Relaxed structures: BiTeI on Mo0.5W0.5Te2

In the stack, the two sheets are strained by up to about 3% to share a cell.

The stack (Bi19I19Mo14Te75W14), relaxed in r2SCAN+rVV10:
141
Lattice="18.8674 0 0 9.4337 16.3397 0 0 0 25.1841" pbc="T T F"
Te 5.391 0.778 7.003
Te 14.822 0.779 7.013
Te 8.762 1.944 7.012
Te 18.195 1.945 7.009
Te 2.695 3.116 7.012
Te 12.127 3.111 7.008
Te 6.066 4.282 7.008
Te 15.497 4.277 7.009
Te 9.433 5.447 7.014
Te 18.871 5.445 7.008
Te 12.802 6.615 7.005
Te 22.234 6.614 7.014
Te 6.738 7.779 7.008
Te 16.173 7.782 7.009
Te 10.108 8.948 7.014
Te 19.542 8.947 7.009
Te 13.477 10.118 7.009
Te 22.907 10.114 7.009
Te 7.416 11.281 7.004
Te 16.845 11.283 7.014
Te 10.781 12.448 7.014
Te 20.215 12.45 7.009
Te 14.149 13.615 7.007
Te 23.583 13.62 7.01
Te 17.521 14.782 7.011
Te 26.955 14.784 7.008
Te 11.452 15.951 7.012
Te 20.891 15.951 7.01
Mo 18.862 0.001 8.8
W 3.372 1.169 8.793
Mo 12.797 1.169 8.802
Mo 6.737 2.336 8.792
W 16.177 2.331 8.799
W 10.111 3.501 8.802
Mo 19.537 3.5 8.8
W 4.05 4.67 8.802
Mo 13.469 4.67 8.792
Mo 7.409 5.837 8.8
W 16.853 5.832 8.792
W 10.785 7.002 8.801
Mo 20.21 7.003 8.801
W 4.72 8.168 8.799
Mo 14.148 8.174 8.793
Mo 8.082 9.333 8.795
W 17.527 9.337 8.8
W 11.461 10.503 8.804
Mo 20.881 10.507 8.797
Mo 14.82 11.673 8.8
W 24.262 11.671 8.788
Mo 8.757 12.838 8.797
W 18.199 12.836 8.802
W 12.131 14.005 8.801
Mo 21.559 14.008 8.798
Mo 15.493 15.171 8.791
W 24.94 15.175 8.799
W 18.874 16.335 8.8
Te 5.394 0.778 10.568
Te 14.822 0.779 10.591
Te 8.758 1.939 10.585
Te 18.192 1.945 10.595
Te 2.699 3.114 10.587
Te 12.128 3.117 10.591
Te 6.071 4.276 10.589
Te 15.489 4.281 10.572
Te 9.433 5.448 10.593
Te 18.865 5.441 10.59
Te 12.81 6.619 10.579
Te 22.234 6.616 10.593
Te 6.734 7.781 10.589
Te 16.174 7.775 10.575
Te 10.105 8.947 10.591
Te 19.543 8.947 10.594
Te 13.483 10.115 10.593
Te 22.907 10.123 10.574
Te 7.41 11.275 10.575
Te 16.844 11.281 10.592
Te 10.778 12.448 10.593
Te 20.219 12.453 10.592
Te 14.147 13.621 10.587
Te 23.591 13.616 10.576
Te 17.512 14.781 10.583
Te 26.958 14.779 10.591
Te 20.891 15.949 10.597
Te 11.455 15.957 10.586
I 5.273 0.743 14.397
I 12.724 1.598 14.375
I 20.167 2.461 14.376
I 8.749 3.33 14.378
I 16.209 4.183 14.39
I 4.773 5.046 14.376
I 12.22 5.894 14.385
I 19.678 6.768 14.376
I 8.261 7.623 14.375
I 15.695 8.491 14.387
I 23.153 9.333 14.388
I 11.727 10.205 14.374
I 19.175 11.06 14.373
I 7.762 11.933 14.389
I 15.211 12.779 14.378
I 22.641 13.643 14.386
I 11.233 14.496 14.377
I 18.689 15.369 14.379
I 26.127 16.227 14.374
Bi 0.309 0.172 16.473
Bi 7.76 1.03 16.477
Bi 15.205 1.886 16.474
Bi 3.784 2.751 16.476
Bi 11.234 3.613 16.473
Bi 18.679 4.469 16.474
Bi 7.263 5.329 16.473
Bi 14.708 6.191 16.48
Bi 22.157 7.049 16.472
Bi 10.733 7.911 16.474
Bi 18.188 8.772 16.474
Bi 6.764 9.627 16.478
Bi 14.214 10.489 16.473
Bi 21.657 11.352 16.477
Bi 10.241 12.211 16.472
Bi 17.686 13.067 16.474
Bi 25.138 13.93 16.476
Bi 13.715 14.789 16.477
Bi 21.162 15.65 16.472
Te 2.792 0.456 18.196
Te 10.239 1.316 18.198
Te 17.688 2.176 18.196
Te 6.268 3.038 18.197
Te 13.715 3.897 18.197
Te 21.164 4.756 18.199
Te 9.743 5.616 18.196
Te 17.191 6.476 18.196
Te 5.772 7.338 18.197
Te 13.22 8.196 18.197
Te 20.665 9.057 18.198
Te 9.248 9.915 18.198
Te 16.695 10.778 18.196
Te 24.142 11.636 18.196
Te 12.723 12.497 18.198
Te 20.171 13.355 18.197
Te 8.749 14.217 18.196
Te 16.199 15.076 18.196
Te 23.647 15.938 18.198
